Relaxed surfaces of Bi2WO6 (Aea2)

Miller indices refer to the conventional cell with roughly a = 5.5 Å, b = 16.6 Å, c = 5.5 Å. A slab's termination, or an adsorbate's site, needn't be the most stable one. Unless it was free, the lattice is the bulk crystal's, which may come from another functional.

A (100) slab with O added as an adsorbate (8 Bi, 25 O and 4 W atoms), relaxed in r2SCAN with the first 25 atoms held:
37
Lattice="5.5186 0 0 2.7593 8.2812 0 0 0 25.6596" pbc="T T F"
O 3.763 4.156 6.196
O 1.504 0.237 6.363
O 6.378 6.774 6.757
Bi 5.18 3.008 7.234
Bi 2.936 5.525 7.512
W 5.546 8.176 7.463
O 3.604 1.538 7.649
O 1.582 4.199 8.523
O 4.287 4.178 8.843
O 4.592 7.627 8.921
O 7.282 7.788 9.152
O 0.663 1.7 9.503
Bi 2.599 2.872 9.952
W 0.272 0.035 10.252
Bi 5.518 5.447 10.385
O 3.469 6.563 10.877
O 1.596 4.113 11.421
O 2.044 0.567 11.492
O 4.803 0.567 11.667
O 4.355 4.113 11.738
O 6.228 6.563 12.282
Bi 2.758 5.447 12.775
W 3.031 0.035 12.908
Bi 5.358 2.872 13.208
O 3.422 1.7 13.656
O 4.547 7.773 14.026
O 7.388 7.676 14.188
O 1.475 4.109 14.431
O 4.272 4.27 14.508
O 0.87 1.509 15.556
Bi 5.573 5.493 15.728
W 2.785 8.162 15.685
Bi 2.568 2.892 15.841
O 3.6 6.726 16.362
O 4.236 0.209 16.758
O 5.492 3.924 17.106
O 1.429 4.076 17.295

A (100) slab with O added as an adsorbate (8 Bi, 25 O and 4 W atoms), relaxed in r2SCAN with the first 25 atoms held:
37
Lattice="5.5186 0 0 2.7593 8.2812 0 0 0 25.6596" pbc="T T F"
O 3.763 4.156 6.196
O 1.504 0.237 6.363
O 6.378 6.774 6.757
Bi 5.18 3.008 7.234
Bi 2.936 5.525 7.512
W 5.546 8.176 7.463
O 3.604 1.538 7.649
O 1.582 4.199 8.523
O 4.287 4.178 8.843
O 4.592 7.627 8.921
O 7.282 7.788 9.152
O 0.663 1.7 9.503
Bi 2.599 2.872 9.952
W 0.272 0.035 10.252
Bi 5.518 5.447 10.385
O 3.469 6.563 10.877
O 1.596 4.113 11.421
O 2.044 0.567 11.492
O 4.803 0.567 11.667
O 4.355 4.113 11.738
O 6.228 6.563 12.282
Bi 2.758 5.447 12.775
W 3.031 0.035 12.908
Bi 5.358 2.872 13.208
O 3.422 1.7 13.656
O 4.513 7.771 13.984
O 1.439 4.205 14.33
O 7.318 7.587 14.274
O 4.262 4.187 14.639
O 0.723 1.623 15.364
Bi 5.631 5.606 15.679
W 2.755 8.263 15.699
Bi 2.554 3.062 15.794
O 3.766 7.028 16.47
O 4.236 0.323 16.808
O 2.013 4.873 16.962
O 6.237 4.09 17.088

A (100) slab with O added as an adsorbate (8 Bi, 25 O and 4 W atoms), relaxed in r2SCAN with the first 25 atoms held:
37
Lattice="5.5186 0 0 2.7593 8.2812 0 0 0 25.6596" pbc="T T F"
O 3.763 4.156 6.196
O 1.504 0.237 6.363
O 6.378 6.774 6.757
Bi 5.18 3.008 7.234
Bi 2.936 5.525 7.512
W 5.546 8.176 7.463
O 3.604 1.538 7.649
O 1.582 4.199 8.523
O 4.287 4.178 8.843
O 4.592 7.627 8.921
O 7.282 7.788 9.152
O 0.663 1.7 9.503
Bi 2.599 2.872 9.952
W 0.272 0.035 10.252
Bi 5.518 5.447 10.385
O 3.469 6.563 10.877
O 1.596 4.113 11.421
O 2.044 0.567 11.492
O 4.803 0.567 11.667
O 4.355 4.113 11.738
O 6.228 6.563 12.282
Bi 2.758 5.447 12.775
W 3.031 0.035 12.908
Bi 5.358 2.872 13.208
O 3.422 1.7 13.656
O 4.552 7.787 14.042
O 7.374 7.642 14.232
O 1.526 4.213 14.328
O 4.343 4.14 14.66
O 0.77 1.608 15.361
Bi 5.721 5.456 15.673
W 2.772 8.254 15.707
Bi 2.461 2.969 15.876
O 3.263 6.383 16.213
O 4.221 0.402 16.722
O 4.035 7.442 16.931
O 6.558 4.081 16.96

A (100) slab with O added as an adsorbate (8 Bi, 25 O and 4 W atoms), relaxed in r2SCAN with the first 25 atoms held:
37
Lattice="5.5186 0 0 2.7593 8.2812 0 0 0 25.6596" pbc="T T F"
O 3.763 4.156 6.196
O 1.504 0.237 6.363
O 6.378 6.774 6.757
Bi 5.18 3.008 7.234
Bi 2.936 5.525 7.512
W 5.546 8.176 7.463
O 3.604 1.538 7.649
O 1.582 4.199 8.523
O 4.287 4.178 8.843
O 4.592 7.627 8.921
O 7.282 7.788 9.152
O 0.663 1.7 9.503
Bi 2.599 2.872 9.952
W 0.272 0.035 10.252
Bi 5.518 5.447 10.385
O 3.469 6.563 10.877
O 1.596 4.113 11.421
O 2.044 0.567 11.492
O 4.803 0.567 11.667
O 4.355 4.113 11.738
O 6.228 6.563 12.282
Bi 2.758 5.447 12.775
W 3.031 0.035 12.908
Bi 5.358 2.872 13.208
O 3.422 1.7 13.656
O 4.503 7.859 14.006
O 4.328 4.426 14.332
O 7.331 7.554 14.275
O 1.495 4.205 14.571
O 6.034 1.685 15.516
W 8.193 8.247 15.737
O 4.271 4.187 15.765
Bi 5.91 5.627 16.003
Bi 2.313 2.918 16.139
O 3.725 7.076 16.513
O 4.098 0.111 16.836
O 6.837 4.317 17.309

A (100) slab with O added as an adsorbate (8 Bi, 25 O and 4 W atoms), relaxed in r2SCAN with the first 25 atoms held:
37
Lattice="5.5186 0 0 2.7593 8.2812 0 0 0 25.6596" pbc="T T F"
O 3.763 4.156 6.196
O 1.504 0.237 6.363
O 6.378 6.774 6.757
Bi 5.18 3.008 7.234
Bi 2.936 5.525 7.512
W 5.546 8.176 7.463
O 3.604 1.538 7.649
O 1.582 4.199 8.523
O 4.287 4.178 8.843
O 4.592 7.627 8.921
O 7.282 7.788 9.152
O 0.663 1.7 9.503
Bi 2.599 2.872 9.952
W 0.272 0.035 10.252
Bi 5.518 5.447 10.385
O 3.469 6.563 10.877
O 1.596 4.113 11.421
O 2.044 0.567 11.492
O 4.803 0.567 11.667
O 4.355 4.113 11.738
O 6.228 6.563 12.282
Bi 2.758 5.447 12.775
W 3.031 0.035 12.908
Bi 5.358 2.872 13.208
O 3.422 1.7 13.656
O 4.523 7.756 13.953
O 1.474 4.223 14.397
O 7.205 7.668 14.46
O 4.239 4.045 14.676
O 0.642 1.636 15.28
W 4.889 0.495 15.811
Bi 2.485 3.215 15.918
Bi 5.24 5.186 16.235
O 3.43 1.414 16.507
O 2.756 7.775 17.045
O 6.354 3.627 17.064
O 3.53 4.457 17.165

A (100) slab (8 Bi, 24 O and 4 W atoms), relaxed in r2SCAN with the first 25 atoms held:
36
Lattice="5.5186 0 0 2.7593 8.2812 0 0 0 25.6596" pbc="T T F"
O 3.763 4.156 6.196
O 1.504 0.237 6.363
O 6.378 6.774 6.757
Bi 5.18 3.008 7.234
Bi 2.936 5.525 7.512
W 5.546 8.176 7.463
O 3.604 1.538 7.649
O 1.582 4.199 8.523
O 4.287 4.178 8.843
O 4.592 7.627 8.921
O 7.282 7.788 9.152
O 0.663 1.7 9.503
Bi 2.599 2.872 9.952
W 0.272 0.035 10.252
Bi 5.518 5.447 10.385
O 3.469 6.563 10.877
O 1.596 4.113 11.421
O 2.044 0.567 11.492
O 4.803 0.567 11.667
O 4.355 4.113 11.738
O 6.228 6.563 12.282
Bi 2.758 5.447 12.775
W 3.031 0.035 12.908
Bi 5.358 2.872 13.208
O 3.422 1.7 13.656
O 4.523 7.788 14.008
O 7.354 7.628 14.236
O 1.528 4.172 14.316
O 4.343 4.197 14.638
O 0.847 1.531 15.514
Bi 5.697 5.523 15.649
W 2.792 8.167 15.696
Bi 2.421 3.005 15.925
O 3.623 6.762 16.399
O 4.269 0.225 16.798
O 6.521 4.151 16.963

A (100) slab with O added as an adsorbate (8 Bi, 25 O and 4 W atoms), relaxed in HSE06+D4 with the first 25 atoms held:
37
Lattice="5.5186 0 0 2.7593 8.2812 0 0 0 25.6596" pbc="T T F"
O 3.763 4.156 6.196
O 1.504 0.237 6.363
O 6.378 6.774 6.757
Bi 5.18 3.008 7.234
Bi 2.936 5.525 7.512
W 5.546 8.176 7.463
O 3.604 1.538 7.649
O 1.582 4.199 8.523
O 4.287 4.178 8.843
O 4.592 7.627 8.921
O 7.282 7.788 9.152
O 0.663 1.7 9.503
Bi 2.599 2.872 9.952
W 0.272 0.035 10.252
Bi 5.518 5.447 10.385
O 3.469 6.563 10.877
O 1.596 4.113 11.421
O 2.044 0.567 11.492
O 4.803 0.567 11.667
O 4.355 4.113 11.738
O 6.228 6.563 12.282
Bi 2.758 5.447 12.775
W 3.031 0.035 12.908
Bi 5.358 2.872 13.208
O 3.422 1.7 13.656
O 4.546 7.773 14.003
O 7.38 7.687 14.178
O 1.475 4.108 14.412
O 4.284 4.267 14.484
O 0.872 1.501 15.525
Bi 5.566 5.492 15.684
W 2.787 8.163 15.662
Bi 2.546 2.888 15.808
O 3.605 6.729 16.314
O 4.258 0.204 16.743
O 5.501 3.949 17.068
O 1.42 4.064 17.249

A (100) slab with O added as an adsorbate (8 Bi, 25 O and 4 W atoms), relaxed in HSE06+D4 with the first 25 atoms held:
37
Lattice="5.5186 0 0 2.7593 8.2812 0 0 0 25.6596" pbc="T T F"
O 3.763 4.156 6.196
O 1.504 0.237 6.363
O 6.378 6.774 6.757
Bi 5.18 3.008 7.234
Bi 2.936 5.525 7.512
W 5.546 8.176 7.463
O 3.604 1.538 7.649
O 1.582 4.199 8.523
O 4.287 4.178 8.843
O 4.592 7.627 8.921
O 7.282 7.788 9.152
O 0.663 1.7 9.503
Bi 2.599 2.872 9.952
W 0.272 0.035 10.252
Bi 5.518 5.447 10.385
O 3.469 6.563 10.877
O 1.596 4.113 11.421
O 2.044 0.567 11.492
O 4.803 0.567 11.667
O 4.355 4.113 11.738
O 6.228 6.563 12.282
Bi 2.758 5.447 12.775
W 3.031 0.035 12.908
Bi 5.358 2.872 13.208
O 3.422 1.7 13.656
O 4.555 7.787 14.024
O 7.37 7.653 14.21
O 1.531 4.212 14.311
O 4.358 4.133 14.644
O 0.774 1.6 15.327
Bi 5.727 5.434 15.643
W 2.765 8.26 15.678
Bi 2.451 2.953 15.839
O 3.254 6.405 16.173
O 4.226 0.416 16.69
O 6.561 4.069 16.917
O 4.015 7.436 16.891
